Relaxed structures from a DFT study of these cases:
- a single Cu adatom on bare α-Al2O3(0001)
- a 2-atom Cu cluster on bare α-Al2O3(0001)
- a 3-atom Cu cluster on bare α-Al2O3(0001)
- a 4-atom Cu cluster on bare α-Al2O3(0001)
- a 5-atom Cu cluster on bare α-Al2O3(0001)
- a 6-atom Cu cluster on bare α-Al2O3(0001)

They can include metastable forms and reference structures, such as a clean host or a free molecule. Learned potentials proposed many of the starting structures, and made any amorphous part.

A slab (Al56Cu3O84, net moment 1 μB), relaxed in rev-vdW-DF2 with the first 35 atoms held:
143
Lattice="12.5758 0 0 -6.2879 10.891 0 0 0 25.3" pbc="T T F"
Al 0.001 0 2
Al 8.085 1.556 2
Al 3.594 3.112 2
Al -0.897 4.668 2
Al 7.187 6.224 2
Al 2.696 7.78 2
Al -1.796 9.336 2
O 11.002 0.59 2.137
O 1.299 1.069 2.137
O 3.871 1.453 2.137
O 6.511 2.146 2.137
O 9.383 2.625 2.137
O -0.621 3.009 2.137
O 2.019 3.702 2.137
O 4.892 4.181 2.137
O 7.464 4.565 2.137
O -2.472 5.258 2.137
O 0.401 5.737 2.137
O 2.972 6.121 2.137
O 5.612 6.814 2.137
O -4.091 7.293 2.137
O -1.519 7.677 2.137
O 1.121 8.369 2.137
O 3.994 8.848 2.137
O 6.565 9.233 2.137
O -3.37 9.925 2.137
O -0.498 10.404 2.137
O 2.074 10.789 2.137
Al 5.39 1.038 3.002
Al 0.899 2.593 3.002
Al 8.984 4.149 3.002
Al 4.492 5.705 3.002
Al 0.001 7.261 3.002
Al -4.49 8.817 3.002
Al 3.594 10.373 3.002
Al 2.696 0.521 3.305
Al 10.782 2.069 3.296
Al 6.283 3.632 3.304
Al 1.802 5.186 3.305
Al -2.693 6.747 3.304
Al 5.389 8.299 3.303
Al 0.898 9.852 3.305
O 4.273 0.062 4.306
O 6.783 0.553 4.295
O 9.585 0.946 4.299
O -0.215 1.625 4.284
O 2.307 2.116 4.299
O 5.104 2.491 4.302
O 7.867 3.173 4.299
O 10.383 3.683 4.3
O 0.624 4.05 4.291
O 3.386 4.733 4.297
O 5.91 5.224 4.315
O 8.695 5.604 4.311
O -1.13 6.276 4.322
O 1.396 6.78 4.309
O 4.208 7.152 4.299
O 6.971 7.845 4.297
O -3.087 8.336 4.303
O -0.289 8.708 4.308
O 2.473 9.397 4.304
O 4.992 9.891 4.286
O -4.773 10.266 4.29
Al 0.003 0.001 5.173
Al 8.061 1.54 5.196
Al 3.597 3.119 5.21
Al -0.867 4.655 5.196
Al 7.185 6.249 5.219
Al 2.7 7.772 5.21
Al -1.799 9.335 5.211
Al 8.974 4.154 5.542
Al 5.376 1.034 5.626
Al 0.924 2.587 5.636
Al 4.491 5.703 5.626
Al -0.001 7.265 5.632
Al -4.489 8.828 5.621
Al 3.584 10.358 5.631
O 11.185 0.485 6.443
O 8.367 0.128 6.513
O 1.119 0.952 6.48
O 3.869 1.661 6.528
O 6.678 2.03 6.508
O 9.208 2.571 6.524
O -0.622 3.238 6.461
O 2.207 3.604 6.501
O 4.714 4.085 6.525
O 0.196 5.633 6.524
O 2.978 6.321 6.527
O 5.794 6.7 6.523
O 8.297 7.21 6.517
O -1.517 7.877 6.533
O 1.293 8.267 6.533
O 3.806 8.734 6.494
O 6.567 9.437 6.501
O -3.198 9.82 6.526
O -0.677 10.309 6.53
O 7.522 4.743 6.569
O -2.38 5.089 6.628
Al 10.82 2.054 7.357
Al 2.67 0.541 7.535
Al 6.266 3.617 7.548
Al 1.797 5.172 7.538
Al 5.371 8.323 7.519
Al 0.923 9.862 7.549
Al -2.705 6.772 7.569
Al 12.569 0 7.764
Al 8.073 1.543 7.81
Al 3.556 3.106 7.823
Al -0.861 4.646 7.839
Al 7.172 6.258 7.842
Al 2.7 7.808 7.821
Al -1.792 9.354 7.813
Al 8.971 4.193 8.291
O 9.64 1.119 8.637
O -0.385 1.571 8.555
O 7.702 3.084 8.641
O 5.14 9.813 8.627
O 6.967 0.453 8.712
O 2.424 2.014 8.69
O 5.093 2.7 8.701
O 10.539 3.514 8.687
O 0.636 4.206 8.684
O 3.184 4.635 8.704
O 6.059 5.12 8.685
O 8.699 5.84 8.685
O -1.291 6.18 8.698
O 1.581 6.675 8.691
O 4.217 7.379 8.697
O 6.768 7.78 8.7
O -2.91 8.252 8.71
O -0.271 8.932 8.701
O 2.336 9.345 8.697
O -4.793 10.497 8.692
O -2.212 10.868 8.7
Al 5.382 1.041 8.872
Al 4.482 5.712 8.85
Al 0.001 7.265 8.865
Al -4.495 8.838 8.864
Al 0.88 2.577 9.228
Al 3.627 10.37 9.232
Cu 10.691 2.055 10.125
Cu 10.793 0.223 11.527
Cu -0.05 2.128 11.567

A slab (Al56Cu3O84, net moment 1 μB), relaxed in PBEsol with the first 35 atoms held:
143
Lattice="12.5758 0 0 -6.2879 10.891 0 0 0 25.3" pbc="T T F"
Al 0.001 0 2
Al 8.085 1.556 2
Al 3.594 3.112 2
Al -0.897 4.668 2
Al 7.187 6.224 2
Al 2.696 7.78 2
Al -1.796 9.336 2
O 11.002 0.59 2.137
O 1.299 1.069 2.137
O 3.871 1.453 2.137
O 6.511 2.146 2.137
O 9.383 2.625 2.137
O -0.621 3.009 2.137
O 2.019 3.702 2.137
O 4.892 4.181 2.137
O 7.464 4.565 2.137
O -2.472 5.258 2.137
O 0.401 5.737 2.137
O 2.972 6.121 2.137
O 5.612 6.814 2.137
O -4.091 7.293 2.137
O -1.519 7.677 2.137
O 1.121 8.369 2.137
O 3.994 8.848 2.137
O 6.565 9.233 2.137
O -3.37 9.925 2.137
O -0.498 10.404 2.137
O 2.074 10.789 2.137
Al 5.39 1.038 3.002
Al 0.899 2.593 3.002
Al 8.984 4.149 3.002
Al 4.492 5.705 3.002
Al 0.001 7.261 3.002
Al -4.49 8.817 3.002
Al 3.594 10.373 3.002
Al 2.696 0.521 3.296
Al 10.783 2.075 3.292
Al 6.287 3.632 3.296
Al 1.798 5.184 3.296
Al -2.694 6.744 3.295
Al 5.391 8.297 3.295
Al 0.897 9.853 3.295
O 4.277 0.063 4.294
O 6.793 0.555 4.296
O 9.591 0.934 4.294
O -0.218 1.619 4.284
O 2.303 2.113 4.289
O 5.107 2.489 4.295
O 7.866 3.176 4.294
O 10.376 3.674 4.287
O 0.617 4.048 4.283
O 3.384 4.736 4.285
O 5.897 5.228 4.292
O 8.696 5.603 4.294
O -1.119 6.287 4.294
O 1.4 6.783 4.292
O 4.207 7.16 4.293
O 6.971 7.843 4.291
O -3.089 8.337 4.293
O -0.286 8.713 4.293
O 2.477 9.4 4.296
O 4.994 9.893 4.288
O -4.772 10.263 4.284
Al 0.011 0.001 5.173
Al 8.078 1.556 5.186
Al 3.593 3.118 5.194
Al -0.893 4.666 5.179
Al 7.185 6.228 5.191
Al 2.695 7.774 5.192
Al -1.798 9.335 5.194
Al 5.382 1.038 5.602
Al 0.916 2.595 5.624
Al 8.978 4.158 5.588
Al 4.49 5.703 5.598
Al 0.001 7.259 5.6
Al -4.488 8.819 5.599
Al 3.592 10.363 5.589
O -0.628 3.233 6.442
O 8.395 0.108 6.531
O 11.17 0.477 6.476
O 1.107 0.954 6.47
O 3.879 1.658 6.506
O 6.687 2.028 6.501
O 9.2 2.53 6.496
O 2.216 3.603 6.467
O 4.712 4.093 6.501
O 7.48 4.767 6.508
O -2.313 5.128 6.523
O 0.213 5.642 6.496
O 2.984 6.325 6.501
O 5.784 6.7 6.498
O 8.301 7.199 6.499
O -1.507 7.88 6.503
O 1.292 8.258 6.5
O 3.808 8.759 6.503
O 6.574 9.437 6.493
O -3.201 9.813 6.506
O -0.68 10.314 6.506
Al 10.813 2.086 7.363
Al 2.674 0.546 7.522
Al 6.273 3.631 7.504
Al 1.791 5.154 7.512
Al -2.691 6.741 7.508
Al 5.392 8.304 7.498
Al 0.893 9.848 7.512
Al 0.017 0.017 7.763
Al 8.083 1.559 7.787
Al 3.557 3.104 7.796
Al -0.865 4.647 7.782
Al 7.183 6.231 7.785
Al 2.689 7.764 7.784
Al -1.805 9.342 7.788
O -0.385 1.582 8.573
O 2.424 2.014 8.643
O 0.636 4.202 8.618
O 5.184 9.8 8.643
O 6.977 0.446 8.667
O 9.644 1.158 8.691
O 5.104 2.706 8.654
O 7.682 3.074 8.656
O -2.018 3.523 8.655
Al 8.973 4.168 8.71
O 3.186 4.634 8.667
O 6.077 5.112 8.659
Al 4.492 5.707 8.745
O 8.704 5.833 8.667
O -1.306 6.164 8.659
O 1.575 6.654 8.657
O 4.218 7.379 8.656
O 6.776 7.753 8.655
O -2.909 8.221 8.662
O -0.282 8.922 8.66
O 2.279 9.289 8.667
O -4.777 10.491 8.667
O -2.212 10.861 8.665
Al 5.386 1.039 8.755
Al -0.007 7.25 8.756
Al -4.491 8.823 8.754
Al 3.59 10.348 8.76
Al 0.913 2.608 9.268
Cu 10.954 1.962 10.161
Cu 0.128 2.459 11.582
Cu 10.553 1.914 12.393

A slab (Al56Cu3O84, net moment 1 μB), relaxed in rev-vdW-DF2 with the first 35 atoms held:
143
Lattice="12.5758 0 0 -6.2879 10.891 0 0 0 25.3" pbc="T T F"
Al 0.001 0 2
Al 8.085 1.556 2
Al 3.594 3.112 2
Al -0.897 4.668 2
Al 7.187 6.224 2
Al 2.696 7.78 2
Al -1.796 9.336 2
O 11.002 0.59 2.137
O 1.299 1.069 2.137
O 3.871 1.453 2.137
O 6.511 2.146 2.137
O 9.383 2.625 2.137
O -0.621 3.009 2.137
O 2.019 3.702 2.137
O 4.892 4.181 2.137
O 7.464 4.565 2.137
O -2.472 5.258 2.137
O 0.401 5.737 2.137
O 2.972 6.121 2.137
O 5.612 6.814 2.137
O -4.091 7.293 2.137
O -1.519 7.677 2.137
O 1.121 8.369 2.137
O 3.994 8.848 2.137
O 6.565 9.233 2.137
O -3.37 9.925 2.137
O -0.498 10.404 2.137
O 2.074 10.789 2.137
Al 5.39 1.038 3.002
Al 0.899 2.593 3.002
Al 8.984 4.149 3.002
Al 4.492 5.705 3.002
Al 0.001 7.261 3.002
Al -4.49 8.817 3.002
Al 3.594 10.373 3.002
Al 2.696 0.521 3.304
Al 10.782 2.075 3.3
Al 6.287 3.632 3.304
Al 1.798 5.185 3.303
Al -2.694 6.744 3.303
Al 5.391 8.297 3.303
Al 0.897 9.853 3.303
O 4.277 0.062 4.303
O 6.793 0.555 4.305
O 9.591 0.934 4.303
O -0.218 1.618 4.293
O 2.304 2.113 4.298
O 5.107 2.49 4.303
O 7.866 3.176 4.303
O 10.378 3.673 4.296
O 0.616 4.049 4.292
O 3.383 4.734 4.295
O 5.897 5.228 4.301
O 8.696 5.604 4.304
O -1.119 6.287 4.302
O 1.401 6.782 4.301
O 4.206 7.16 4.302
O 6.97 7.843 4.3
O -3.089 8.337 4.303
O -0.286 8.714 4.303
O 2.477 9.399 4.306
O 4.995 9.892 4.298
O -4.773 10.265 4.294
Al 0.01 0 5.185
Al 8.078 1.556 5.196
Al 3.594 3.117 5.205
Al -0.893 4.667 5.19
Al 7.184 6.229 5.202
Al 2.694 7.773 5.203
Al -1.797 9.335 5.204
Al 5.383 1.038 5.621
Al 0.916 2.595 5.636
Al 8.979 4.159 5.609
Al 4.49 5.703 5.618
Al 0 7.259 5.619
Al -4.488 8.819 5.62
Al 3.591 10.362 5.61
O 8.388 0.106 6.546
O 11.172 0.48 6.494
O 1.109 0.957 6.493
O 3.877 1.658 6.521
O 6.69 2.032 6.518
O 9.203 2.526 6.513
O -0.627 3.231 6.464
O 2.214 3.602 6.489
O 4.714 4.088 6.518
O 7.475 4.768 6.524
O -2.308 5.135 6.536
O 0.215 5.639 6.512
O 2.979 6.324 6.519
O 5.786 6.704 6.517
O 8.302 7.196 6.517
O -1.512 7.88 6.52
O 1.294 8.26 6.518
O 3.81 8.754 6.52
O 6.57 9.438 6.512
O -3.199 9.818 6.523
O -0.678 10.31 6.523
Al 10.811 2.085 7.382
Al 2.677 0.544 7.537
Al 6.275 3.631 7.519
Al 1.79 5.156 7.528
Al -2.691 6.741 7.522
Al 5.391 8.303 7.514
Al 0.893 9.847 7.527
Al 0.014 0.016 7.785
Al 8.084 1.557 7.806
Al 3.563 3.104 7.815
Al -0.868 4.651 7.801
Al 7.183 6.231 7.804
Al 2.689 7.764 7.803
Al -1.804 9.342 7.807
O -0.386 1.581 8.609
O 0.633 4.204 8.645
O 6.975 0.448 8.698
O 9.64 1.148 8.716
O 2.429 2.013 8.67
O 5.106 2.701 8.684
O 7.687 3.073 8.688
O -2.023 3.529 8.683
O 3.191 4.634 8.694
O 6.074 5.115 8.689
O 8.702 5.828 8.695
O -1.302 6.168 8.691
O 1.572 6.658 8.687
O 4.215 7.374 8.688
O 6.78 7.753 8.685
O -2.913 8.225 8.691
O -0.282 8.918 8.688
O 2.282 9.288 8.696
O 5.179 9.801 8.675
O -4.778 10.486 8.695
O -2.205 10.861 8.695
Al 8.972 4.167 8.825
Al 4.492 5.707 8.848
Al 5.388 1.039 8.857
Al -0.006 7.251 8.856
Al -4.492 8.823 8.853
Al 3.589 10.344 8.866
Al 0.917 2.609 9.287
Cu 10.94 1.956 10.225
Cu 0.158 2.463 11.641
Cu 10.536 1.869 12.477

A slab (Al56Cu4O84), relaxed in r2SCAN+rVV10 with the first 35 atoms held:
144
Lattice="12.5758 0 0 -6.2879 10.891 0 0 0 25.3" pbc="T T F"
Al 0.001 0 2
Al 8.085 1.556 2
Al 3.594 3.112 2
Al -0.897 4.668 2
Al 7.187 6.224 2
Al 2.696 7.78 2
Al -1.796 9.336 2
O 11.002 0.59 2.137
O 1.299 1.069 2.137
O 3.871 1.453 2.137
O 6.511 2.146 2.137
O 9.383 2.625 2.137
O -0.621 3.009 2.137
O 2.019 3.702 2.137
O 4.892 4.181 2.137
O 7.464 4.565 2.137
O -2.472 5.258 2.137
O 0.401 5.737 2.137
O 2.972 6.121 2.137
O 5.612 6.814 2.137
O -4.091 7.293 2.137
O -1.519 7.677 2.137
O 1.121 8.369 2.137
O 3.994 8.848 2.137
O 6.565 9.233 2.137
O -3.37 9.925 2.137
O -0.498 10.404 2.137
O 2.074 10.789 2.137
Al 5.39 1.038 3.002
Al 0.899 2.593 3.002
Al 8.984 4.149 3.002
Al 4.492 5.705 3.002
Al 0.001 7.261 3.002
Al -4.49 8.817 3.002
Al 3.594 10.373 3.002
Al 2.694 0.518 3.287
Al 10.783 2.07 3.281
Al 6.286 3.63 3.284
Al 1.8 5.188 3.278
Al -2.693 6.748 3.278
Al 5.392 8.301 3.284
Al 0.896 9.852 3.284
O 4.277 0.062 4.288
O 6.786 0.556 4.284
O 9.587 0.954 4.304
O -0.216 1.616 4.277
O 2.304 2.112 4.279
O 5.107 2.494 4.29
O 7.876 3.166 4.297
O 10.376 3.673 4.27
O 0.62 4.038 4.26
O 3.393 4.731 4.279
O 5.905 5.226 4.295
O 8.69 5.598 4.282
O -1.124 6.281 4.27
O 1.408 6.789 4.275
O 4.208 7.159 4.283
O 6.967 7.841 4.281
O -3.095 8.341 4.276
O -0.29 8.713 4.282
O 2.482 9.412 4.28
O 4.992 9.904 4.282
O -4.779 10.264 4.276
Al -0.883 4.656 5.121
Al 0.007 0.001 5.182
Al 8.058 1.54 5.193
Al 3.593 3.108 5.18
Al 7.192 6.241 5.193
Al 2.697 7.796 5.172
Al -1.805 9.33 5.188
Al 8.982 4.154 5.532
Al 5.381 1.026 5.597
Al 0.902 2.577 5.61
Al 4.504 5.705 5.572
Al -0.005 7.279 5.604
Al -4.49 8.825 5.589
Al 3.6 10.384 5.593
O -0.636 3.224 6.431
O 2.221 3.601 6.437
O 0.216 5.621 6.39
O 8.384 0.129 6.499
O 11.177 0.488 6.489
O 1.118 0.951 6.457
O 3.881 1.664 6.487
O 6.686 2.026 6.482
O 4.696 4.112 6.528
O 7.507 4.749 6.512
O -2.331 5.124 6.495
O 2.995 6.321 6.474
O 5.787 6.691 6.491
O 8.296 7.204 6.476
O -1.529 7.888 6.455
O 1.316 8.262 6.463
O 3.81 8.76 6.478
O 6.574 9.438 6.481
O -3.199 9.81 6.491
O -0.677 10.301 6.493
O 9.227 2.633 6.596
Al 1.782 5.187 7.349
Al 2.685 0.524 7.494
Al 10.845 2.072 7.516
Al 6.275 3.613 7.516
Al -2.676 6.758 7.492
Al 5.389 8.311 7.482
Al 0.884 9.821 7.51
Al -0.86 4.685 7.646
Al 0.019 0.021 7.768
Al 8.08 1.54 7.803
Al 3.547 3.1 7.78
Al 7.201 6.231 7.788
Al 2.668 7.779 7.759
Al -1.773 9.31 7.779
Al 8.993 4.121 8.324
O 0.659 4.179 8.471
O -1.237 6.19 8.55
O 6.952 0.43 8.646
O 9.626 1.152 8.644
O -0.355 1.551 8.615
O 2.428 2.006 8.613
O 5.082 2.692 8.641
O 7.676 3.075 8.628
O 6.069 5.114 8.629
O 8.736 5.79 8.591
O 1.525 6.64 8.575
O 4.197 7.365 8.614
O 6.786 7.753 8.634
O -2.909 8.217 8.645
O -0.262 8.849 8.63
O 2.301 9.303 8.637
O 5.177 9.792 8.626
O -4.764 10.472 8.64
O -2.195 10.845 8.633
O -1.954 3.633 8.699
O 3.145 4.654 8.685
Al 4.494 5.704 8.67
Al 5.378 1.034 8.794
Al -4.483 8.815 8.774
Al 3.602 10.377 8.772
Al 0.906 2.577 9.204
Al -0.012 7.235 9.21
Cu 1.48 5.121 10.21
Cu -0.901 4.49 10.331
Cu 0.745 3.315 11.544
Cu -0.006 6.36 11.525

A slab (Al56Cu4O84), relaxed in r2SCAN+rVV10 with the first 35 atoms held:
144
Lattice="12.5758 0 0 -6.2879 10.891 0 0 0 25.3" pbc="T T F"
Al 0.001 0 2
Al 8.085 1.556 2
Al 3.594 3.112 2
Al -0.897 4.668 2
Al 7.187 6.224 2
Al 2.696 7.78 2
Al -1.796 9.336 2
O 11.002 0.59 2.137
O 1.299 1.069 2.137
O 3.871 1.453 2.137
O 6.511 2.146 2.137
O 9.383 2.625 2.137
O -0.621 3.009 2.137
O 2.019 3.702 2.137
O 4.892 4.181 2.137
O 7.464 4.565 2.137
O -2.472 5.258 2.137
O 0.401 5.737 2.137
O 2.972 6.121 2.137
O 5.612 6.814 2.137
O -4.091 7.293 2.137
O -1.519 7.677 2.137
O 1.121 8.369 2.137
O 3.994 8.848 2.137
O 6.565 9.233 2.137
O -3.37 9.925 2.137
O -0.498 10.404 2.137
O 2.074 10.789 2.137
Al 5.39 1.038 3.002
Al 0.899 2.593 3.002
Al 8.984 4.149 3.002
Al 4.492 5.705 3.002
Al 0.001 7.261 3.002
Al -4.49 8.817 3.002
Al 3.594 10.373 3.002
Al 2.693 0.519 3.28
Al 10.781 2.075 3.284
Al 6.291 3.631 3.283
Al 1.795 5.186 3.283
Al -2.695 6.741 3.283
Al 5.392 8.299 3.285
Al 0.9 9.855 3.283
O 4.283 0.063 4.278
O 6.792 0.563 4.286
O 9.593 0.932 4.282
O -0.219 1.618 4.271
O 2.301 2.117 4.273
O 5.105 2.498 4.283
O 7.869 3.173 4.282
O 10.378 3.674 4.274
O 0.613 4.048 4.278
O 3.385 4.736 4.28
O 5.892 5.228 4.288
O 8.696 5.599 4.278
O -1.112 6.288 4.279
O 1.408 6.787 4.287
O 4.203 7.156 4.289
O 6.968 7.835 4.285
O -3.09 8.336 4.28
O -0.284 8.715 4.287
O 2.478 9.399 4.284
O 4.991 9.893 4.279
O -4.777 10.259 4.272
Al 8.092 1.559 5.18
Al 3.586 3.117 5.161
Al -0.904 4.663 5.172
Al 7.195 6.217 5.18
Al 2.697 7.788 5.181
Al -1.798 9.333 5.168
Al 6.287 10.889 5.162
Al 5.405 1.04 5.578
Al 0.886 2.6 5.607
Al 8.987 4.145 5.588
Al 4.497 5.709 5.573
Al -0.001 7.26 5.583
Al -4.499 8.807 5.591
Al 3.596 10.377 5.59
O 1.105 0.949 6.416
O 3.887 1.662 6.446
O -0.634 3.227 6.446
O 2.221 3.597 6.45
O 8.369 0.102 6.481
O 11.177 0.481 6.477
O 6.684 2.036 6.483
O 9.201 2.527 6.482
O 4.698 4.113 6.52
O 7.476 4.769 6.478
O -2.3 5.147 6.476
O 0.216 5.644 6.463
O 2.996 6.307 6.508
O 5.779 6.698 6.497
O 8.301 7.187 6.473
O -1.511 7.887 6.477
O 1.296 8.249 6.49
O 3.808 8.752 6.479
O 6.572 9.44 6.472
O -3.183 9.816 6.452
O -0.689 10.32 6.499
Al 2.672 0.527 7.329
Al 1.764 5.16 7.438
Al 10.814 2.08 7.493
Al 6.296 3.626 7.484
Al -2.691 6.733 7.474
Al 5.404 8.315 7.483
Al 0.903 9.855 7.485
Al 0.002 0.031 7.746
Al 3.564 3.084 7.745
Al 8.102 1.554 7.76
Al -0.886 4.641 7.755
Al 7.202 6.227 7.763
Al 2.696 7.777 7.769
Al -1.803 9.329 7.752
O 2.414 1.952 8.518
O 6.971 0.448 8.63
O 9.618 1.136 8.627
O -0.352 1.55 8.604
O 5.09 2.687 8.615
O 7.688 3.073 8.63
O -2.015 3.558 8.631
O 0.644 4.188 8.551
O 6.084 5.108 8.623
Al 4.509 5.705 8.626
O 8.715 5.804 8.63
O -1.287 6.181 8.612
O 1.575 6.65 8.633
O 4.221 7.368 8.622
O 6.801 7.752 8.634
O -2.923 8.232 8.619
O -0.282 8.918 8.626
O 2.304 9.304 8.631
O 5.187 9.795 8.626
O -4.739 10.453 8.57
O -2.217 10.875 8.64
O 3.184 4.62 8.693
Al 5.403 1.04 8.791
Al 8.987 4.144 8.78
Al 0.001 7.257 8.771
Al 3.608 10.371 8.788
Al -4.486 8.802 8.926
Al 0.902 2.577 9.231
Cu 2.622 0.466 10.167
Cu 2.17 4.187 10.457
Cu 1.752 2.2 11.533
Cu -4.096 10.885 12.32

A slab (Al56Cu4O84), relaxed in r2SCAN+rVV10 with the first 35 atoms held:
144
Lattice="12.5758 0 0 -6.2879 10.891 0 0 0 25.3" pbc="T T F"
Al 0.001 0 2
Al 8.085 1.556 2
Al 3.594 3.112 2
Al -0.897 4.668 2
Al 7.187 6.224 2
Al 2.696 7.78 2
Al -1.796 9.336 2
O 11.002 0.59 2.137
O 1.299 1.069 2.137
O 3.871 1.453 2.137
O 6.511 2.146 2.137
O 9.383 2.625 2.137
O -0.621 3.009 2.137
O 2.019 3.702 2.137
O 4.892 4.181 2.137
O 7.464 4.565 2.137
O -2.472 5.258 2.137
O 0.401 5.737 2.137
O 2.972 6.121 2.137
O 5.612 6.814 2.137
O -4.091 7.293 2.137
O -1.519 7.677 2.137
O 1.121 8.369 2.137
O 3.994 8.848 2.137
O 6.565 9.233 2.137
O -3.37 9.925 2.137
O -0.498 10.404 2.137
O 2.074 10.789 2.137
Al 5.39 1.038 3.002
Al 0.899 2.593 3.002
Al 8.984 4.149 3.002
Al 4.492 5.705 3.002
Al 0.001 7.261 3.002
Al -4.49 8.817 3.002
Al 3.594 10.373 3.002
Al 2.69 0.519 3.283
Al 10.782 2.072 3.286
Al 6.29 3.634 3.286
Al 1.796 5.191 3.285
Al -2.694 6.739 3.278
Al 5.391 8.3 3.288
Al 0.903 9.85 3.279
O 4.282 0.069 4.27
O 6.792 0.568 4.282
O 9.596 0.938 4.28
O -0.205 1.616 4.282
O 2.323 2.112 4.304
O 5.092 2.488 4.297
O 7.861 3.165 4.296
O 10.384 3.667 4.281
O 0.623 4.036 4.28
O 3.377 4.738 4.284
O 5.896 5.223 4.29
O 8.689 5.588 4.278
O -1.111 6.277 4.274
O 1.403 6.787 4.282
O 4.203 7.157 4.289
O 6.966 7.841 4.279
O -3.1 8.336 4.259
O -0.285 8.726 4.268
O 2.484 9.402 4.275
O 4.991 9.899 4.277
O -4.779 10.272 4.277
Al -1.814 9.328 5.118
Al 8.098 1.542 5.192
Al 3.594 3.147 5.191
Al -0.884 4.659 5.169
Al 7.184 6.228 5.179
Al 2.696 7.792 5.188
Al 6.286 10.886 5.181
Al 5.396 1.036 5.533
Al 0.907 2.582 5.595
Al 8.976 4.138 5.574
Al 4.487 5.72 5.6
Al 0.022 7.256 5.605
Al -4.507 8.823 5.612
Al 3.601 10.368 5.591
O 8.297 7.167 6.436
O -1.526 7.895 6.385
O -3.177 9.83 6.43
O 8.379 0.106 6.474
O 11.176 0.481 6.48
O 1.123 0.968 6.488
O 6.647 2.017 6.512
O 9.19 2.533 6.489
O -0.606 3.213 6.476
O 2.211 3.565 6.498
O 4.7 4.088 6.482
O 7.502 4.769 6.529
O -2.311 5.138 6.469
O 0.211 5.62 6.461
O 2.971 6.327 6.495
O 5.79 6.699 6.487
O 1.31 8.272 6.455
O 3.809 8.757 6.49
O 6.554 9.449 6.457
O -0.683 10.349 6.494
O 3.959 1.581 6.601
Al -2.682 6.756 7.339
Al 2.659 0.463 7.515
Al 10.791 2.069 7.48
Al 6.28 3.652 7.516
Al 1.775 5.217 7.512
Al 5.399 8.305 7.494
Al 0.904 9.831 7.492
Al -1.797 9.294 7.642
Al 8.083 1.541 7.787
Al 3.582 3.125 7.803
Al -0.884 4.691 7.756
Al 7.199 6.27 7.78
Al 2.66 7.772 7.781
Al 6.297 10.864 7.767
Al 5.359 1.044 8.316
O -2.997 8.232 8.461
O -0.306 8.867 8.543
O 6.933 0.433 8.587
O 9.61 1.139 8.632
O -0.396 1.513 8.624
O 2.472 1.979 8.644
O 5.113 2.707 8.627
O 7.684 3.079 8.629
O -2.009 3.575 8.611
O 0.618 4.246 8.635
O 3.186 4.657 8.646
O 6.077 5.145 8.641
O -1.299 6.25 8.565
O 1.504 6.695 8.632
O 4.202 7.37 8.633
O 6.813 7.787 8.612
O 2.284 9.303 8.643
O 5.163 9.782 8.638
O -4.767 10.423 8.615
Al 8.981 4.148 8.678
O 8.745 5.84 8.69
O -2.164 10.767 8.697
Al 0.898 2.583 8.776
Al 4.494 5.718 8.798
Al 3.588 10.368 8.776
Al -0.023 7.286 9.211
Al -4.506 8.818 9.205
Cu -2.635 7.035 10.186
Cu -1.989 9.439 10.316
Cu -0.845 7.727 11.514
Cu -3.781 8.567 11.552
